Relaxed structures from a DFT study of an adlayer of iPr-dad on Si-terminated NiSi2(111)

They can include metastable forms and reference structures, such as a clean host or a free molecule. Learned potentials proposed many of the starting structures, and made any amorphous part.

A slab (C24H48N6Ni48Si96), relaxed in rev-vdW-DF2 with the first 72 atoms held:
222
Lattice="13.3188 0 0 -6.6594 11.5344 0 0 0 32.5" pbc="T T F"
Si 2.22 0 6
Si 8.879 0 6
Si -1.11 1.922 6
Si 5.549 1.922 6
Si 2.22 3.845 6
Si 8.879 3.845 6
Si -1.11 5.767 6
Si 5.55 5.767 6
Si -4.44 7.69 6
Si 2.22 7.69 6
Si -1.11 9.612 6
Si 5.55 9.612 6
Ni 4.44 0 6.785
Ni 11.099 0 6.785
Ni 1.11 1.922 6.785
Ni 7.769 1.922 6.785
Ni -2.22 3.845 6.785
Ni 4.44 3.845 6.785
Ni 1.11 5.767 6.785
Ni 7.769 5.767 6.785
Ni -2.22 7.69 6.785
Ni 4.44 7.69 6.785
Ni -5.549 9.612 6.785
Ni 1.11 9.612 6.785
Si 0 0 7.57
Si 6.659 0 7.57
Si 3.33 1.922 7.57
Si 9.989 1.922 7.57
Si 0 3.845 7.57
Si 6.659 3.845 7.57
Si -3.33 5.767 7.57
Si 3.33 5.767 7.57
Si 0 7.69 7.57
Si 6.659 7.69 7.57
Si -3.33 9.612 7.57
Si 3.33 9.612 7.57
Si 4.44 0 9.139
Si 11.099 0 9.139
Si 1.11 1.922 9.139
Si 7.769 1.922 9.139
Si -2.22 3.845 9.139
Si 4.44 3.845 9.139
Si 1.11 5.767 9.139
Si 7.769 5.767 9.139
Si -2.22 7.69 9.139
Si 4.44 7.69 9.139
Si -5.549 9.612 9.139
Si 1.11 9.612 9.139
Ni 0 0 9.924
Ni 6.659 0 9.924
Ni 3.33 1.922 9.924
Ni 9.989 1.922 9.924
Ni 0 3.845 9.924
Ni 6.659 3.845 9.924
Ni -3.33 5.767 9.924
Ni 3.33 5.767 9.924
Ni 0 7.69 9.924
Ni 6.659 7.69 9.924
Ni -3.33 9.612 9.924
Ni 3.33 9.612 9.924
Si 2.22 0 10.709
Si 8.879 0 10.709
Si -1.11 1.922 10.709
Si 5.549 1.922 10.709
Si 2.22 3.845 10.709
Si 8.879 3.845 10.709
Si -1.11 5.767 10.709
Si 5.55 5.767 10.709
Si -4.44 7.69 10.709
Si 2.22 7.69 10.709
Si -1.11 9.612 10.709
Si 5.55 9.612 10.709
Si -0.002 0.025 12.272
Si 6.677 0.02 12.298
Si 3.332 1.947 12.283
Si 9.986 1.941 12.297
Si -0.009 3.852 12.295
Si 6.69 3.857 12.286
Si 3.337 5.763 12.283
Si 9.983 5.767 12.299
Si 0.002 7.69 12.275
Si 6.674 7.696 12.293
Si -3.332 9.602 12.285
Si 3.343 9.643 12.29
Ni 2.208 0.005 13.025
Ni 8.89 0.019 13.04
Ni 2.219 3.853 13.047
Ni 5.562 5.749 13.046
Ni -4.438 7.687 13.043
Ni 2.22 7.699 13.022
Ni -1.098 9.594 13.05
Ni 12.196 1.922 13.07
Ni 5.562 1.967 13.056
Ni 8.883 3.85 13.115
Ni -1.118 5.78 13.062
Ni 5.577 9.655 13.057
Si 4.444 0.009 13.656
Si 4.453 7.699 13.683
Si 1.102 1.93 13.841
Si -2.217 3.852 13.847
Si 1.103 5.773 13.841
Si 11.084 0.007 13.924
Si 7.777 1.917 13.931
Si 4.423 3.862 13.921
Si 7.774 5.772 13.92
Si -2.238 7.682 13.904
Si -5.523 9.604 13.896
Si 1.131 9.63 13.856
Si 2.255 7.707 15.406
Si -1.108 9.619 15.442
Si -4.46 11.529 15.424
Si 8.887 0.028 15.516
Si 12.203 1.904 15.485
Si 5.566 2 15.475
Si 2.195 3.864 15.466
Si 5.563 5.739 15.469
Si -1.116 5.78 15.476
Si 8.879 7.675 15.495
Si 5.607 9.656 15.469
Si 8.872 3.834 15.583
Ni 4.411 0.068 15.849
Ni 4.526 7.719 15.881
Ni 1.112 1.915 16.127
Ni -2.194 3.834 16.101
Ni 1.126 5.802 16.13
Ni 7.747 5.769 16.233
Ni -2.229 7.707 16.226
Ni -5.481 9.616 16.224
Ni 1.139 9.618 16.154
Ni 7.741 1.912 16.254
Ni 4.393 3.897 16.263
Ni 4.439 11.511 16.257
Si 0.026 0.001 16.913
Si 3.365 1.883 16.879
Si 0.02 3.865 16.906
Si 0.019 7.712 16.891
Si 3.368 9.455 16.947
Si -0.189 11.486 16.932
Si 6.636 3.853 17.038
Si 9.972 5.735 17.035
Si 3.38 5.984 16.953
Si 6.59 7.699 16.987
Si -3.203 9.758 16.979
Si 10.03 1.939 17.102
N 3.419 6.824 18.508
N -0.987 11.138 18.471
N 3.183 1.379 18.682
N 10.125 5.296 18.735
C 3.676 8.245 18.695
C -2.361 10.688 18.683
H 2.213 3.2 18.843
H -1.432 6.378 18.823
N 6.153 8.15 18.79
N 10.141 2.16 18.881
H 8.207 8.222 19.075
H 2.72 11.024 19.146
C 3.379 0.176 19.176
H 11.552 0.674 19.169
C 4.982 8.634 19.173
H 0.47 1.49 19.315
H 2.912 8.697 19.348
H 0.832 11.514 19.268
C 9.236 4.425 19.41
H 2.832 5.076 19.398
H -2.37 9.855 19.407
H -5.962 10.562 19.424
C 2.449 2.365 19.528
C 9.277 3.071 19.501
H 0.321 9.062 19.536
C -2.117 5.909 19.553
H 0.928 6.689 19.617
H -0.981 4.076 19.652
C 3.023 6.109 19.736
C 7.311 8.404 19.695
C -0.136 11.179 19.669
C 10.716 1.095 19.756
H -3.153 7.784 19.932
H 5.001 9.437 19.919
H 8.435 4.892 20
C 1.138 1.863 20.106
H -3.86 11.46 20.07
C 3.082 11.503 20.067
H 5.977 1.671 20.237
H 8.516 2.639 20.172
H 4.3 3.283 20.232
C 7.386 9.824 20.24
C -1.359 4.851 20.335
C 0.073 9.807 20.307
H 5.062 5.66 20.352
C 1.733 6.635 20.364
H 7.21 6.374 20.487
C -2.624 6.999 20.493
H 8.889 0.351 20.645
H 0.65 2.712 20.602
C 3.369 2.861 20.637
C 6.088 0.681 20.702
H 3.571 10.738 20.693
C 4.141 6.085 20.775
H 1.874 7.631 20.809
H -0.826 9.468 20.846
H -4.987 9.926 20.792
H 1.28 1.081 20.868
H -0.514 5.302 20.869
C 7.275 7.407 20.852
H -1.331 2.419 20.95
H -1.777 7.458 21.026
H 0.892 9.848 21.042
H 6.58 10.045 20.957
C 11.251 1.629 21.085
H -2.023 4.385 21.076
H 4.354 7.108 21.119
H 5.13 0.398 21.168
H 2.852 3.633 21.221
H 1.422 5.963 21.178
H -3.303 6.574 21.246
H 3.624 2.039 21.322
H 6.831 0.752 21.514
H 8.179 7.511 21.463
H 6.407 7.602 21.496
H 11.729 0.803 21.636
H 10.434 2.02 21.712
H 3.851 5.5 21.66

A slab (C24H48N6Ni48Si96), relaxed in rev-vdW-DF2 with the first 72 atoms held:
222
Lattice="13.3188 0 0 -6.6594 11.5344 0 0 0 32.5" pbc="T T F"
Si 2.22 0 6
Si 8.879 0 6
Si -1.11 1.922 6
Si 5.549 1.922 6
Si 2.22 3.845 6
Si 8.879 3.845 6
Si -1.11 5.767 6
Si 5.55 5.767 6
Si -4.44 7.69 6
Si 2.22 7.69 6
Si -1.11 9.612 6
Si 5.55 9.612 6
Ni 4.44 0 6.785
Ni 11.099 0 6.785
Ni 1.11 1.922 6.785
Ni 7.769 1.922 6.785
Ni -2.22 3.845 6.785
Ni 4.44 3.845 6.785
Ni 1.11 5.767 6.785
Ni 7.769 5.767 6.785
Ni -2.22 7.69 6.785
Ni 4.44 7.69 6.785
Ni -5.549 9.612 6.785
Ni 1.11 9.612 6.785
Si 0 0 7.57
Si 6.659 0 7.57
Si 3.33 1.922 7.57
Si 9.989 1.922 7.57
Si 0 3.845 7.57
Si 6.659 3.845 7.57
Si -3.33 5.767 7.57
Si 3.33 5.767 7.57
Si 0 7.69 7.57
Si 6.659 7.69 7.57
Si -3.33 9.612 7.57
Si 3.33 9.612 7.57
Si 4.44 0 9.139
Si 11.099 0 9.139
Si 1.11 1.922 9.139
Si 7.769 1.922 9.139
Si -2.22 3.845 9.139
Si 4.44 3.845 9.139
Si 1.11 5.767 9.139
Si 7.769 5.767 9.139
Si -2.22 7.69 9.139
Si 4.44 7.69 9.139
Si -5.549 9.612 9.139
Si 1.11 9.612 9.139
Ni 0 0 9.924
Ni 6.659 0 9.924
Ni 3.33 1.922 9.924
Ni 9.989 1.922 9.924
Ni 0 3.845 9.924
Ni 6.659 3.845 9.924
Ni -3.33 5.767 9.924
Ni 3.33 5.767 9.924
Ni 0 7.69 9.924
Ni 6.659 7.69 9.924
Ni -3.33 9.612 9.924
Ni 3.33 9.612 9.924
Si 2.22 0 10.709
Si 8.879 0 10.709
Si -1.11 1.922 10.709
Si 5.549 1.922 10.709
Si 2.22 3.845 10.709
Si 8.879 3.845 10.709
Si -1.11 5.767 10.709
Si 5.55 5.767 10.709
Si -4.44 7.69 10.709
Si 2.22 7.69 10.709
Si -1.11 9.612 10.709
Si 5.55 9.612 10.709
Si 0.007 0.029 12.294
Si 6.672 0.018 12.285
Si 3.35 1.938 12.289
Si 9.994 1.944 12.289
Si 0.002 3.851 12.289
Si 6.677 3.858 12.292
Si -3.324 5.776 12.298
Si 3.333 5.786 12.284
Si 0.008 7.706 12.277
Si 6.668 7.7 12.299
Si -3.328 9.631 12.287
Si 3.332 9.639 12.287
Ni 2.232 0.021 13.035
Ni 2.228 3.856 13.037
Ni 8.89 3.851 13.036
Ni -1.096 5.779 13.038
Ni 5.546 5.77 13.046
Ni 2.22 7.71 13.043
Ni -1.11 9.622 13.038
Ni 5.555 9.635 13.027
Ni 8.883 0.034 13.068
Ni -1.122 1.944 13.083
Ni 5.581 1.935 13.066
Ni -4.43 7.709 13.059
Si 4.445 0.012 13.846
Si 4.444 3.849 13.831
Si -2.214 7.694 13.822
Si 4.446 7.7 13.83
Si 1.111 9.634 13.839
Si 11.106 0.008 13.855
Si 1.102 1.925 13.853
Si 7.793 1.959 13.948
Si -2.232 3.867 13.908
Si 1.119 5.776 13.85
Si 7.775 5.764 13.853
Si -5.546 9.634 13.862
Si 2.208 3.832 15.437
Si -1.085 5.783 15.444
Si 2.227 7.714 15.445
Si -1.103 9.631 15.433
Si 5.569 9.623 15.439
Si 2.223 0.008 15.465
Si 8.883 0.048 15.484
Si 5.592 1.95 15.489
Si 12.185 1.94 15.54
Si 8.897 3.872 15.531
Si 5.542 5.761 15.488
Si -4.43 7.692 15.506
Ni 4.458 0.014 16.127
Ni 1.087 1.903 16.139
Ni 4.419 3.833 16.086
Ni 1.148 5.777 16.141
Ni 7.754 5.772 16.115
Ni -2.192 7.699 16.075
Ni 4.45 7.7 16.093
Ni -5.541 9.623 16.137
Ni 1.104 9.647 16.127
Ni 4.442 11.532 16.119
Ni -2.22 3.91 16.202
Ni 7.81 1.97 16.281
Si 6.66 0.029 16.901
Si 3.301 1.926 16.869
Si 0.013 3.864 16.888
Si 0.004 7.711 16.866
Si 6.676 7.671 16.917
Si -3.29 9.628 16.947
Si 3.334 9.622 16.851
Si 3.348 5.755 16.97
Si 10.07 1.93 17.109
Si 6.63 3.914 17.076
Si -3.367 5.854 17.069
Si 6.675 11.488 17.079
H 5.134 9.223 18.628
N 3.453 5.814 18.745
N -3.201 9.472 18.701
N 13.125 0.203 18.828
N 10.514 1.764 18.832
N 6.164 4.129 18.765
N -3.477 6.291 18.782
H -0.858 5.575 18.87
H 1.4 5.99 18.888
H -2.156 11.255 18.931
H 1.838 11.532 18.884
C -0.351 1.586 19.116
H 2.394 8.308 19.149
C 11.795 2.251 19.187
H 4.154 2.234 19.286
H 6.63 2.17 19.285
C 5.849 5.387 19.329
C 9.013 7.311 19.283
C -4.14 8.65 19.32
H 0.558 2.153 19.355
C 4.671 6.052 19.371
H -1.446 3.284 19.542
H -0.613 9.393 19.488
H 10.35 4.424 19.579
C 2.256 6.163 19.56
H 6.627 8.976 19.563
C 5.641 9.454 19.574
C -2.516 10.446 19.59
H 8.705 2.438 19.652
C 6.136 3.032 19.767
C -2.807 5.482 19.842
C -1.312 5.79 19.848
C 5.714 10.939 19.842
H 4.68 11.317 19.815
C 8.78 0.314 19.898
C 9.468 1.683 19.895
H 6.633 5.837 19.949
H 8.139 6.972 19.853
H -4.884 9.175 19.927
H 4.687 6.935 20.02
C 2.209 7.631 19.997
H 2.341 0.004 20.147
C 4.708 2.654 20.139
H -1.151 6.856 20.074
C -1.305 9.786 20.249
H 2.77 11.069 20.327
H 1.992 4.183 20.435
H 1.209 7.858 20.4
H 5.049 8.996 20.381
H 7.861 0.359 20.504
H 4.17 3.54 20.498
H -0.794 5.186 20.61
C -3.455 11.054 20.629
C 2.126 5.226 20.76
H 2.938 7.856 20.793
H 7.874 3.818 20.856
H -1.624 8.954 20.899
H -0.761 10.515 20.871
H 4.724 1.914 20.951
C 6.879 3.403 21.055
H 3.744 0.271 21.216
C 9.957 5.723 21.249
C 6.282 11.172 21.248
C 10.026 1.973 21.287
H 8.886 5.502 21.341
H -3.82 10.298 21.341
H 10.446 2.981 21.378
H 3.022 5.28 21.399
H 1.261 5.514 21.374
H -6.08 10.649 21.376
H -0.22 0.704 21.463
H 10.81 1.25 21.553
H 6.306 4.143 21.635
H -3.198 6.764 21.564
H 6.995 2.508 21.683
H 9.218 1.878 22.026
H -2.824 5.071 21.953
H 5.578 10.774 21.996

A slab (C24H48N6Ni48Si96), relaxed in rev-vdW-DF2 with the first 72 atoms held:
222
Lattice="13.3188 0 0 -6.6594 11.5344 0 0 0 32.5" pbc="T T F"
Si 2.22 0 6
Si 8.879 0 6
Si -1.11 1.922 6
Si 5.549 1.922 6
Si 2.22 3.845 6
Si 8.879 3.845 6
Si -1.11 5.767 6
Si 5.55 5.767 6
Si -4.44 7.69 6
Si 2.22 7.69 6
Si -1.11 9.612 6
Si 5.55 9.612 6
Ni 4.44 0 6.785
Ni 11.099 0 6.785
Ni 1.11 1.922 6.785
Ni 7.769 1.922 6.785
Ni -2.22 3.845 6.785
Ni 4.44 3.845 6.785
Ni 1.11 5.767 6.785
Ni 7.769 5.767 6.785
Ni -2.22 7.69 6.785
Ni 4.44 7.69 6.785
Ni -5.549 9.612 6.785
Ni 1.11 9.612 6.785
Si 0 0 7.57
Si 6.659 0 7.57
Si 3.33 1.922 7.57
Si 9.989 1.922 7.57
Si 0 3.845 7.57
Si 6.659 3.845 7.57
Si -3.33 5.767 7.57
Si 3.33 5.767 7.57
Si 0 7.69 7.57
Si 6.659 7.69 7.57
Si -3.33 9.612 7.57
Si 3.33 9.612 7.57
Si 4.44 0 9.139
Si 11.099 0 9.139
Si 1.11 1.922 9.139
Si 7.769 1.922 9.139
Si -2.22 3.845 9.139
Si 4.44 3.845 9.139
Si 1.11 5.767 9.139
Si 7.769 5.767 9.139
Si -2.22 7.69 9.139
Si 4.44 7.69 9.139
Si -5.549 9.612 9.139
Si 1.11 9.612 9.139
Ni 0 0 9.924
Ni 6.659 0 9.924
Ni 3.33 1.922 9.924
Ni 9.989 1.922 9.924
Ni 0 3.845 9.924
Ni 6.659 3.845 9.924
Ni -3.33 5.767 9.924
Ni 3.33 5.767 9.924
Ni 0 7.69 9.924
Ni 6.659 7.69 9.924
Ni -3.33 9.612 9.924
Ni 3.33 9.612 9.924
Si 2.22 0 10.709
Si 8.879 0 10.709
Si -1.11 1.922 10.709
Si 5.549 1.922 10.709
Si 2.22 3.845 10.709
Si 8.879 3.845 10.709
Si -1.11 5.767 10.709
Si 5.55 5.767 10.709
Si -4.44 7.69 10.709
Si 2.22 7.69 10.709
Si -1.11 9.612 10.709
Si 5.55 9.612 10.709
Si 0.008 0 12.285
Si 6.668 0.013 12.282
Si 3.343 1.93 12.294
Si 9.989 1.937 12.288
Si 0.009 3.858 12.284
Si 6.673 3.854 12.311
Si -3.333 5.779 12.29
Si 3.349 5.78 12.295
Si 0.011 7.713 12.285
Si 6.666 7.699 12.293
Si -3.321 9.621 12.276
Si 3.34 9.635 12.282
Ni -1.105 1.926 13.027
Ni 5.562 1.919 13.048
Ni 2.229 3.855 13.047
Ni -1.108 5.788 13.03
Ni -4.433 7.705 13.037
Ni 2.242 7.713 13.04
Ni 8.88 0.024 13.06
Ni 8.893 3.852 13.06
Ni 5.562 5.779 13.055
Ni -1.113 9.625 13.063
Ni 5.549 9.617 13.064
Ni -4.431 11.525 13.05
Si 11.102 0.009 13.846
Si 1.12 1.92 13.814
Si -2.209 3.85 13.824
Si 1.12 5.783 13.809
Si 1.117 9.625 13.841
Si 4.439 0.019 13.885
Si 7.77 1.947 13.911
Si 4.453 3.844 13.852
Si 7.785 5.773 13.89
Si -2.227 7.691 13.854
Si 4.453 7.685 13.892
Si 7.768 9.601 13.873
Si -1.098 1.915 15.426
Si -1.112 5.777 15.428
Si 2.253 7.713 15.44
Si -1.121 9.65 15.444
Si 8.872 0.046 15.473
Si 5.571 1.948 15.504
Si 2.24 3.858 15.481
Si 5.593 5.761 15.524
Si 8.874 7.695 15.463
Si 5.546 9.596 15.479
Si -4.442 11.533 15.456
Si 8.913 3.866 15.565
Ni 11.092 0.009 16.127
Ni 1.114 1.92 16.075
Ni -2.164 3.841 16.077
Ni 4.456 3.844 16.112
Ni 1.123 5.804 16.067
Ni -2.228 7.694 16.149
Ni 1.109 9.645 16.13
Ni 4.422 0.038 16.197
Ni 7.775 1.982 16.213
Ni 7.823 5.778 16.171
Ni 4.457 7.661 16.202
Ni 7.746 9.591 16.168
Si 0.003 7.703 16.787
Si 0.017 0.023 16.87
Si 6.679 0.04 16.916
Si 0.058 3.861 16.886
Si -3.342 9.613 16.863
Si 3.347 9.605 16.882
Si 3.304 2.01 17.049
Si 10.06 1.965 16.996
Si 3.354 5.705 17.016
Si 6.644 3.993 17.12
Si -3.261 5.737 17.062
Si 6.692 7.596 17.096
H 1.867 8.01 18.564
H 11.023 0.104 18.689
N -2.797 5.359 18.738
N 10.254 2.026 18.757
N 2.873 2.188 18.807
N 3.077 5.479 18.772
H -1.119 6.599 18.768
H 6.172 9.566 18.813
H 4.581 0.143 18.89
H 5.323 2.447 18.866
N 6.456 4.181 18.872
N 6.682 7.548 18.873
H 1.935 0.308 19.085
C 2.004 3.218 19.161
C 2.09 4.582 19.165
H 7.751 1.828 19.277
H 4.085 7.192 19.279
H -3.045 8.039 19.313
H -4.715 9.434 19.294
C 10.723 0.808 19.482
C -1.857 6.241 19.508
C 2.666 0.94 19.628
H -0.589 1.567 19.613
H 1.053 2.885 19.592
C 5.942 2.979 19.606
C 9.907 3.06 19.617
C 9.945 4.414 19.592
H 1.209 5.047 19.619
C 2.012 7.635 19.584
C 6.533 8.858 19.582
C 7 5.149 19.707
C 7.093 6.51 19.707
C 3.196 6.673 19.665
H 2.142 11.333 19.674
C 3.969 0.156 19.8
H 1.073 7.169 19.917
C 7.036 2.038 20.079
C -2.56 7.452 20.104
C 7.864 9.383 20.105
H -2.919 10.644 20.053
H -0.708 4.513 20.196
H 2.189 8.509 20.231
C 9.646 0.106 20.309
C 11.97 1.144 20.288
H 6.594 1.081 20.395
H 4.486 8.784 20.353
H 4.158 3.886 20.453
H 9.586 4.848 20.533
H -5.603 10.392 20.507
H 4.564 0.574 20.622
H 9.534 2.692 20.576
H 7.405 4.727 20.633
C -1.105 5.46 20.59
H 7.571 6.871 20.623
H -1.835 8.103 20.621
C 5.515 8.824 20.723
H 12.384 0.239 20.756
C 5.056 3.361 20.782
H -3.324 7.143 20.834
H 3.422 10.735 20.757
H 7.564 2.456 20.949
H -5.053 8.761 20.919
C 2.124 1.229 21.038
H -0.275 6.072 20.971
H 9.261 0.723 21.134
H 1.066 1.509 21.07
H 11.761 1.878 21.084
C 3.436 6.278 21.126
H 4.758 2.454 21.323
H 4.432 5.851 21.274
H 5.618 9.732 21.335
H -1.75 5.223 21.448
H 5.688 7.962 21.383
H 2.704 2.028 21.519
H 5.601 3.993 21.498
H 2.685 5.549 21.469
H 2.241 0.32 21.648
H 3.344 7.168 21.765

A slab (C24H48N6Ni48Si96), relaxed in rev-vdW-DF2 with the first 72 atoms held:
222
Lattice="13.3188 0 0 -6.6594 11.5344 0 0 0 32.5" pbc="T T F"
Si 2.22 0 6
Si 8.879 0 6
Si -1.11 1.922 6
Si 5.549 1.922 6
Si 2.22 3.845 6
Si 8.879 3.845 6
Si -1.11 5.767 6
Si 5.55 5.767 6
Si -4.44 7.69 6
Si 2.22 7.69 6
Si -1.11 9.612 6
Si 5.55 9.612 6
Ni 4.44 0 6.785
Ni 11.099 0 6.785
Ni 1.11 1.922 6.785
Ni 7.769 1.922 6.785
Ni -2.22 3.845 6.785
Ni 4.44 3.845 6.785
Ni 1.11 5.767 6.785
Ni 7.769 5.767 6.785
Ni -2.22 7.69 6.785
Ni 4.44 7.69 6.785
Ni -5.549 9.612 6.785
Ni 1.11 9.612 6.785
Si 0 0 7.57
Si 6.659 0 7.57
Si 3.33 1.922 7.57
Si 9.989 1.922 7.57
Si 0 3.845 7.57
Si 6.659 3.845 7.57
Si -3.33 5.767 7.57
Si 3.33 5.767 7.57
Si 0 7.69 7.57
Si 6.659 7.69 7.57
Si -3.33 9.612 7.57
Si 3.33 9.612 7.57
Si 4.44 0 9.139
Si 11.099 0 9.139
Si 1.11 1.922 9.139
Si 7.769 1.922 9.139
Si -2.22 3.845 9.139
Si 4.44 3.845 9.139
Si 1.11 5.767 9.139
Si 7.769 5.767 9.139
Si -2.22 7.69 9.139
Si 4.44 7.69 9.139
Si -5.549 9.612 9.139
Si 1.11 9.612 9.139
Ni 0 0 9.924
Ni 6.659 0 9.924
Ni 3.33 1.922 9.924
Ni 9.989 1.922 9.924
Ni 0 3.845 9.924
Ni 6.659 3.845 9.924
Ni -3.33 5.767 9.924
Ni 3.33 5.767 9.924
Ni 0 7.69 9.924
Ni 6.659 7.69 9.924
Ni -3.33 9.612 9.924
Ni 3.33 9.612 9.924
Si 2.22 0 10.709
Si 8.879 0 10.709
Si -1.11 1.922 10.709
Si 5.549 1.922 10.709
Si 2.22 3.845 10.709
Si 8.879 3.845 10.709
Si -1.11 5.767 10.709
Si 5.55 5.767 10.709
Si -4.44 7.69 10.709
Si 2.22 7.69 10.709
Si -1.11 9.612 10.709
Si 5.55 9.612 10.709
Si 0.004 0.01 12.295
Si 6.677 0.024 12.291
Si 3.33 1.936 12.294
Si 10 1.945 12.283
Si 0.008 3.851 12.291
Si 6.667 3.856 12.287
Si -3.334 5.786 12.289
Si 3.343 5.777 12.287
Si 0.009 7.693 12.28
Si 6.661 7.707 12.293
Si -3.335 9.633 12.289
Si 3.341 9.631 12.286
Ni 2.22 0.013 13.049
Ni 2.232 3.859 13.046
Ni -1.112 5.771 13.042
Ni 2.231 7.697 13.034
Ni -1.099 9.626 13.005
Ni 8.911 0.023 13.061
Ni -1.11 1.926 13.064
Ni 5.543 1.936 13.063
Ni 8.885 3.866 13.053
Ni 5.561 5.769 13.057
Ni -4.446 7.716 13.059
Ni 5.545 9.629 13.051
Si -2.219 7.704 13.8
Si 4.446 7.699 13.845
Si 1.115 9.621 13.797
Si -2.225 11.525 13.842
Si 11.121 0.001 13.931
Si 1.12 1.934 13.856
Si 7.774 1.938 13.85
Si -2.221 3.849 13.871
Si 4.434 3.86 13.89
Si 1.114 5.775 13.855
Si 7.778 5.784 13.884
Si 7.753 9.636 13.911
Si 2.237 7.698 15.446
Si -1.112 9.616 15.401
Si 2.198 0.018 15.525
Si 8.922 0.026 15.471
Si -1.097 1.931 15.48
Si 5.524 1.931 15.466
Si 2.239 3.906 15.495
Si 8.882 3.88 15.466
Si -1.119 5.778 15.457
Si 5.566 5.783 15.47
Si -4.444 7.748 15.492
Si 5.543 9.637 15.505
Ni -2.206 7.716 16.044
Ni 7.766 1.948 16.139
Ni 1.134 1.98 16.132
Ni 1.111 5.798 16.148
Ni 4.455 7.693 16.11
Ni 1.121 9.64 16.053
Ni -2.237 11.494 16.107
Ni 4.434 3.876 16.181
Ni 11.086 3.857 16.163
Ni 7.81 5.809 16.187
Ni -5.582 9.677 16.223
Ni 11.144 0.007 16.251
Si 0.001 7.73 16.844
Si -0.016 11.515 16.808
Si 9.99 1.927 16.895
Si 0.006 3.863 16.889
Si 6.65 3.888 16.88
Si 6.646 7.721 16.913
Si 3.307 1.9 16.953
Si 3.276 9.533 17.003
Si -3.26 5.864 17.07
Si 3.311 5.905 17.125
Si -3.394 9.515 17.089
Si 0.094 0.151 17.195
H 5.527 1.658 18.31
H 8.648 3.921 18.617
N 3.49 1.68 18.69
N 2.98 9.194 18.703
H 1.155 10.161 18.744
N -2.912 5.971 18.84
N -3.405 8.978 18.768
N 3.277 6.154 18.894
N 0.253 0.523 18.965
H 0.696 5.478 19.018
H 5.014 11.21 19.143
C 4.888 1.641 19.209
H -2.222 4.004 19.192
H 7.862 7.223 19.196
H 11.245 2.026 19.286
H 2.892 4.133 19.339
C -2.075 6.977 19.321
C -2.254 8.316 19.267
H -5.254 9.774 19.252
C 3.952 8.477 19.435
H -1.864 11.016 19.39
H 9.438 0.308 19.484
H 5.132 3.785 19.511
C 4.068 7.135 19.51
C 1.911 9.858 19.492
C 8.997 4.112 19.641
C 1.207 1.191 19.723
C 2.498 1.636 19.654
C 10.394 4.718 19.66
H -1.444 8.934 19.672
C 12.355 0.244 19.802
C 2.701 5.112 19.808
H -1.149 6.647 19.802
C -4.514 9.127 19.751
H 0.836 8.027 19.88
C 5.175 0.343 19.954
C 1.186 5.266 19.977
H 4.68 9.051 20.018
H 6.26 0.232 20.087
C 5.299 2.842 20.05
H 8.272 4.788 20.122
H 4.886 6.775 20.149
C 8.142 7.79 20.095
C 11.67 1.554 20.184
H 8.993 3.147 20.174
C 2.382 11.117 20.207
H 6.375 2.764 20.269
H 0.766 4.328 20.377
C 1.243 8.877 20.445
H 2.832 2.031 20.62
H -0.939 2.264 20.633
H 8.206 0.058 20.745
H 0.834 1.393 20.727
H 0.956 6.078 20.682
H 8.819 7.166 20.694
H 7.233 7.969 20.693
H 6.481 9.983 20.76
H 10.861 1.389 20.908
H -3.776 10.838 20.894
H 4.711 0.346 20.952
H 4.77 2.867 21.013
H 0.421 9.373 20.984
H 3.156 10.883 20.952
C 6.002 10.928 21.037
C -2.496 4.933 21.115
C -4.04 9.789 21.05
H 4.404 5.016 21.228
C 3.315 5.131 21.212
H -1.434 5.185 21.227
H 1.956 8.489 21.189
H -3.171 9.25 21.458
H -3.093 5.725 21.594
H 5.07 10.699 21.571
H 10.649 3.998 21.667
H 3.06 6.07 21.727
H 6.659 11.449 21.748
H 2.877 4.304 21.791
H -4.836 9.745 21.807
